Relaxed structures: LaIr2Ge

The amount of Si in LaIr2Ge was varied, by putting it in place of one Ge atom in cells of 32 and 16 atoms. In each cell the atoms and the lattice relaxed.

LaIr2Ge (I41/amd), relaxed in HSE06:
{"group": "I4_1/amd", "origin": 2, "cell": {"a": 4.185, "c": 35.848}, "sites": [["Ge", "8e", 0, 0.25, 0.1619], ["Ir", "4a", 0, 0.25, 0.875], ["Ir", "4b", 0, 0.25, 0.375], ["Ir", "8e", 0, 0.25, 0.231], ["La", "8e", 0, 0.25, 0.0502]]}

Si substituting for Ge in LaIr2Ge (I41/amd), 12.5% Si, relaxed in r2SCAN:
32
Lattice="-4.1864 4.1872 0 4.1865 4.1872 0 2.0932 -2.0936 -17.9756" pbc="T T T"
Ge 2.094 0.002 -16.654
Ge 2.093 4.186 -16.654
La 0 2.093 -15.273
La 4.187 2.094 -15.273
Ir 2.095 0.001 -14.173
Ir 2.091 4.186 -14.173
Ir -2.093 2.094 -12.766
Ir 2.093 2.094 -12.765
La 0 0 -11.679
La 0 4.187 -11.676
Ge -2.093 2.094 -10.29
Ge 2.093 2.094 -10.289
Ir 2.063 0 -8.949
Ir 0 2.067 -8.949
Ir 4.187 2.12 -8.949
Ir 2.123 4.187 -8.949
Si 0 0 -7.704
Ge 0 4.187 -7.658
La -2.093 2.094 -6.289
La 2.093 2.094 -6.289
Ir 0 0 -5.297
Ir 0 4.187 -5.189
Ir -2.116 4.187 -3.816
Ir 2.116 4.187 -3.816
La 0 2.088 -2.717
La 0 6.286 -2.717
Ge -2.096 4.187 -1.337
Ge 2.096 4.187 -1.337
Ir 0 0 -0.003
Ir -2.093 2.094 -0.007
Ir 2.093 2.094 -0.008
Ir 0 4.187 -0.011

Si substituting for Ge in LaIr2Ge (I41/amd), 12.5% Si, relaxed in PBEsol:
32
Lattice="-4.147 4.1477 0 4.147 4.1477 0 2.0735 -2.0738 -17.9325" pbc="T T T"
Ge 2.074 0.002 -16.6
Ge 2.073 4.146 -16.6
La 0 2.073 -15.234
La 4.147 2.075 -15.234
Ir 2.075 0.001 -14.142
Ir 2.072 4.147 -14.142
Ir -2.073 2.074 -12.734
Ir 2.074 2.074 -12.733
La 0 0 -11.651
La 0 4.148 -11.649
Ge -2.073 2.074 -10.279
Ge 2.074 2.074 -10.278
Ir 2.047 0 -8.927
Ir 0 2.05 -8.928
Ir 4.147 2.097 -8.928
Ir 2.1 4.148 -8.927
Si 0 0 -7.674
Ge 0 4.148 -7.623
La -2.073 2.074 -6.275
La 2.074 2.074 -6.275
Ir 0 0 -5.286
Ir 0 4.148 -5.175
Ir -2.099 4.148 -3.806
Ir 2.099 4.148 -3.806
La 0 2.069 -2.712
La 0 6.226 -2.712
Ge -2.076 4.147 -1.348
Ge 2.076 4.148 -1.348
Ir 0 0 -0.003
Ir -2.073 2.074 -0.007
Ir 2.074 2.074 -0.008
Ir 0 4.148 -0.012

Si substituting for Ge in LaIr2Ge (I41/amd), 25% Si, relaxed in r2SCAN:
16
Lattice="0 -4.1777 0 -4.1764 0 0 -2.0882 -2.0888 -17.9604" pbc="T T T"
Ge -2.088 -4.178 -16.642
La -4.176 -2.089 -15.256
Ir -2.088 -4.178 -14.158
Ir -2.088 -2.089 -12.734
La -4.176 -4.178 -11.659
Ge -2.088 -2.089 -10.261
Ir -2.088 -4.178 -8.905
Ir -4.176 -2.089 -8.905
Si -4.176 -4.178 -7.69
La -2.088 -2.089 -6.278
Ir -4.176 -4.178 -5.298
Ir -2.088 -4.178 -3.828
La -4.176 -2.089 -2.731
Ge -2.088 -4.178 -1.348
Ir -4.176 -4.178 -0.013
Ir -2.088 -2.089 -0.015

Si substituting for Ge in LaIr2Ge (I41/amd), 25% Si, relaxed in PBEsol:
16
Lattice="0 -4.1381 0 -4.1368 0 0 -2.0684 -2.0691 -17.9176" pbc="T T T"
Ge -2.068 -4.138 -16.589
La -4.137 -2.069 -15.217
Ir -2.068 -4.138 -14.128
Ir -2.068 -2.069 -12.702
La -4.137 -4.138 -11.631
Ge -2.068 -2.069 -10.249
Ir -2.068 -4.138 -8.882
Ir -4.137 -2.069 -8.883
Si -4.137 -4.138 -7.658
La -2.068 -2.069 -6.267
Ir -4.137 -4.138 -5.281
Ir -2.068 -4.138 -3.818
La -4.137 -2.069 -2.728
Ge -2.068 -4.138 -1.36
Ir -4.137 -4.138 -0.014
Ir -2.068 -2.069 -0.016

Si substituting for Ge in LaIr2Ge (I41/amd), 25% Si, relaxed in HSE06:
16
Lattice="0 -4.171 0 -4.169 0 0 -2.0845 -2.0855 -17.8509" pbc="T T T"
Ge -2.084 -4.171 -16.537
La -4.169 -2.086 -15.181
Ir -2.084 -4.171 -14.054
Ir -2.084 -2.086 -12.669
La -4.169 -4.171 -11.574
Ge -2.084 -2.086 -10.201
Ir -2.084 -4.171 -8.849
Ir -4.169 -2.086 -8.849
Si -4.169 -4.171 -7.639
La -2.084 -2.086 -6.252
Ir -4.169 -4.171 -5.254
Ir -2.084 -4.171 -3.826
La -4.169 -2.086 -2.698
Ge -2.084 -4.171 -1.345
Ir -4.169 -4.171 -0.013
Ir -2.084 -2.086 -0.016
